Relaxed structures from a DFT study of interstitial H in amorphous In-Ga oxide (In:Ga = 3:1)

They can include metastable forms and reference structures, such as a clean host or a free molecule. Learned potentials proposed many of the starting structures, and made any amorphous part.

A periodic cell (Ga18HIn54O108, charge -1), relaxed in HSE06:
181
Lattice="13.2593 0 0 0 13.2593 0 0 0 13.2593" pbc="T T T"
O 9.967 12.506 0.045
O 1.575 7.798 0.164
In 4.355 1.324 0.34
O 2.064 2.334 0.283
Ga 5.437 4.608 0.38
In 4.501 10.598 0.411
In 8.606 10.682 0.418
In 3.47 7.11 0.579
O 0.207 13.23 0.55
O 0.236 4.793 0.796
O 11.465 6.824 0.808
In 11.665 11.478 0.797
Ga 1.931 4.045 0.912
O 7.237 4.158 0.933
O 5.393 6.361 0.853
O 10.421 9.739 1.004
Ga 1.534 11.922 1.111
O 10.14 4.518 1.204
O 3.123 13.113 1.225
O 8.745 6.772 1.261
In 6.838 7.726 1.305
O 4.773 3.17 1.371
O 0.159 10.623 1.524
O 5.889 0.64 1.594
O 11.707 2.104 1.55
O 8.688 1.169 1.817
H 2.363 9.436 1.804
O 3.115 9.995 2.045
In 6.943 2.352 2.079
Ga 8.441 5.076 2.111
In 10.43 8.061 2.23
In 12.018 5.179 2.301
O 7.986 11.22 2.308
In 12.889 0.646 2.482
In 5.95 11.967 2.458
O 2.479 4.488 2.607
O 3.177 7.229 2.664
O 11.243 12.523 2.781
In 10.178 2.504 2.861
Ga 2.891 0.192 3.018
O 6.059 8.484 3.026
O 1.279 12.503 2.981
In 8.989 12.772 3.142
O 8.444 3.565 3.225
O 0.186 6.4 3.287
Ga 1.963 6.072 3.407
In 4.063 3.325 3.451
O 2.618 1.867 3.624
O 10.692 6.401 3.576
In 0.091 10.415 3.613
O 7.591 5.936 3.749
In 3.944 8.886 3.675
O 11.599 9.104 3.697
O 11.625 3.764 3.766
O 6.059 2.472 3.943
O 4.309 12.817 3.971
O 8.715 8.309 4.262
O 1.766 9.351 4.303
O 7.014 12.738 4.275
O 9.886 1.08 4.413
O 5.019 4.89 4.401
O 12.621 1.13 4.464
Ga 6.894 7.634 4.491
In 6.94 4.162 4.936
In 10.052 9.741 4.905
Ga 11.335 12.969 4.87
In 12.35 6.929 4.969
O 9.608 11.758 4.972
Ga 12.579 2.917 5.073
O 4.482 10.233 5.139
O 2.39 6.057 5.2
In 9.252 6.237 5.204
O 12.598 11.587 5.156
In 5.743 0.874 5.297
O 1.086 3.249 5.34
O 5.109 7.664 5.301
Ga 4.214 6.075 5.504
Ga 2.34 1.935 5.645
In 3.402 11.882 5.645
O 4.181 2.226 5.78
O 2.013 0.165 5.931
O 8.819 4.141 5.936
In 9.41 2.094 6.143
O 13.036 8.511 6.087
Ga 1.515 9.058 6.083
In 7.75 11.955 6.125
O 12.914 5.327 6.252
O 7.465 6.804 6.295
O 10.757 6.875 6.446
O 11.406 2.889 6.511
O 7.614 0.79 6.628
O 5.072 12.653 6.731
O 11.356 0.044 6.779
In 1.564 4.771 6.797
O 7.15 10.053 6.79
O 1.864 10.845 6.76
In 0.377 12.516 6.808
O 6.429 3.443 6.893
In 5.111 9.336 6.887
O 10.254 9.802 6.925
O 2.942 8.446 7.122
O 4.017 5.341 7.177
O 2.377 2.888 7.528
In 4.503 3.324 7.602
In 11.389 4.939 7.566
In 11.737 8.521 7.808
In 10.868 11.636 8.007
Ga 7.071 6.963 8.089
O 8.759 11.926 8.124
O 9.49 2.009 8.237
In 11.684 1.626 8.332
In 7.921 3.789 8.263
O 12.886 11.298 8.321
O 5.46 7.881 8.376
In 8.52 9.779 8.418
O 0.366 0.737 8.484
In 3.455 6.918 8.511
Ga 4.67 12.391 8.489
O 9.58 4.914 8.571
O 1.661 5.82 8.608
O 0.425 8.724 8.643
O 4.364 10.542 8.56
In 2.154 9.964 8.692
In 8.042 0.638 8.853
O 12.212 3.551 8.979
O 6.826 5.435 9.102
O 11.683 6.678 9.078
O 8.455 7.763 9.115
O 3.085 12.992 9.14
In 2.17 1.636 9.247
O 10.654 9.738 9.344
O 4.294 2.531 9.513
O 6.006 13.221 9.532
In 0.398 7.042 9.74
O 11.234 13.108 9.685
O 7.204 2.506 9.818
O 7.01 9.992 10.037
In 9.846 6.199 10.092
O 2.945 8.472 10.081
In 13.219 12.298 10.141
O 4.103 5.828 10.161
In 4.954 9.099 10.502
O 1.586 10.866 10.466
Ga 5.53 1.637 10.586
O 1.624 3.072 10.642
Ga 5.866 5.83 10.632
In 12.936 3.926 10.808
O 8.394 13.127 10.785
In 2.774 4.652 11.05
In 6.718 11.799 11.022
O 1.275 0.318 11.187
O 6.225 7.523 11.155
In 10.191 12.22 11.241
In 3.017 12.326 11.216
O 0.845 5.652 11.257
In 8.041 8.543 11.304
In 11.241 9.302 11.322
O 4.764 11.062 11.427
O 13.053 8.268 11.5
O 9.322 10.294 11.627
O 4.17 0.763 11.657
O 8.71 5.336 11.723
O 9.964 7.582 11.701
In 7.732 3.482 11.793
O 5.809 4.446 11.829
O 12.048 11.251 11.794
In 1.862 9.258 11.94
O 12.562 2.253 11.99
O 11.383 4.951 11.957
O 6.47 1.806 12.296
O 9.295 2.263 12.364
Ga 0.783 1.367 12.623
O 4.013 8.784 12.659
In 13.217 6.615 12.943
O 2.408 11.106 12.941
In 8.19 0.605 13.023
Ga 10.019 6.002 13.009
O 7.142 12.076 12.992
In 11.021 3.055 13.083
O 3.172 5.037 13.096
O 7.311 9.108 13.196
